Relaxed point defects in TaMnIr2 (I4/mmm)

Each is one defect in a periodic cell, named by the atoms that it adds and removes. Nearby atoms may have rearranged, and its site needn't be the most stable one. Unless it was free, the lattice is the bulk crystal's, which may come from another functional.

One Ir vacancy (Ir39Mn20Ta20), relaxed in r2SCAN:
79
Lattice="8.2218 -4.1109 -7.1316 -4.1109 -8.2218 -7.1316 24.6654 8.2218 -14.2632" pbc="T T T"
Ir 26.687 -4.145 -26.742
Ta 26.726 -2.061 -25.052
Mn 24.652 -4.126 -24.957
Ir 20.516 -6.161 -23.219
Ir 22.61 -4.111 -23.174
Ir 24.704 -2.061 -23.219
Ir 26.738 -0.006 -23.214
Mn 18.473 -6.161 -21.422
Ta 20.537 -4.119 -21.405
Mn 22.621 -2.063 -21.398
Ta 24.694 -0.016 -21.41
Mn 26.73 2.044 -21.404
Ta 20.55 0.007 -21.304
Ir 14.404 -8.217 -19.613
Ir 16.444 -6.166 -19.611
Ir 18.484 -4.116 -19.613
Ir 20.548 -2.073 -19.592
Ir 22.638 -0.026 -19.616
Ir 24.685 2.048 -19.632
Mn 20.548 0.029 -17.931
Ta 22.605 2.06 -17.921
Mn 12.348 -8.215 -17.819
Ta 14.396 -6.17 -17.803
Mn 16.437 -4.136 -17.802
Ta 14.394 -2.073 -17.815
Ta 18.482 -2.083 -17.815
Mn 24.679 4.126 -17.826
Ir 20.555 2.055 -16.169
Ir 10.277 -8.222 -16.051
Ir 18.51 -0.004 -16.079
Ir 22.599 4.115 -16.079
Ir 8.224 -10.278 -16.034
Ir 12.331 -6.166 -16.034
Ir 14.384 -4.123 -16.013
Ir 16.442 -2.093 -16.001
Ir 24.667 6.204 -16.001
Ta 8.237 -8.21 -14.265
Mn 10.268 -6.155 -14.273
Ta 12.305 -4.095 -14.279
Mn 14.377 -2.048 -14.266
Ta 16.462 0.008 -14.273
Ta 20.559 0.009 -14.288
Mn 18.526 2.05 -14.29
Ta 20.55 4.101 -14.288
Mn 22.596 6.148 -14.269
Mn 6.139 -10.273 -14.163
Ir 6.201 -8.188 -12.479
Ir 8.245 -6.134 -12.477
Ir 10.274 -4.092 -12.479
Ir 12.307 -2.036 -12.482
Ir 14.388 0 -12.486
Ir 16.47 2.036 -12.482
Ir 18.503 4.092 -12.479
Ir 20.532 6.134 -12.477
Mn 4.118 -8.251 -10.8
Ta 6.184 -6.139 -10.683
Mn 8.229 -4.086 -10.67
Ta 10.269 -2.052 -10.672
Ta 14.378 -2.044 -10.696
Mn 12.318 -0.007 -10.687
Ta 14.399 2.043 -10.696
Mn 16.458 4.102 -10.691
Ir 14.371 4.117 -8.951
Ir 4.108 -6.166 -8.928
Ir 6.17 -4.095 -8.879
Ir 10.274 -0.016 -8.879
Ir 12.336 2.055 -8.928
Ir 8.222 -2.056 -8.795
Ta 4.096 -4.123 -7.134
Mn 10.291 2.074 -7.138
Mn 6.194 -2.06 -7.032
Ta 8.227 -0.007 -7.041
Ir 4.092 -2.048 -5.369
Ir 6.139 0.025 -5.353
Ir 2.056 -4.111 -5.339
Ir 8.228 2.073 -5.329
Ta 2.05 -2.038 -3.552
Mn 4.097 0.009 -3.559
Ir 2.06 0.012 -1.75
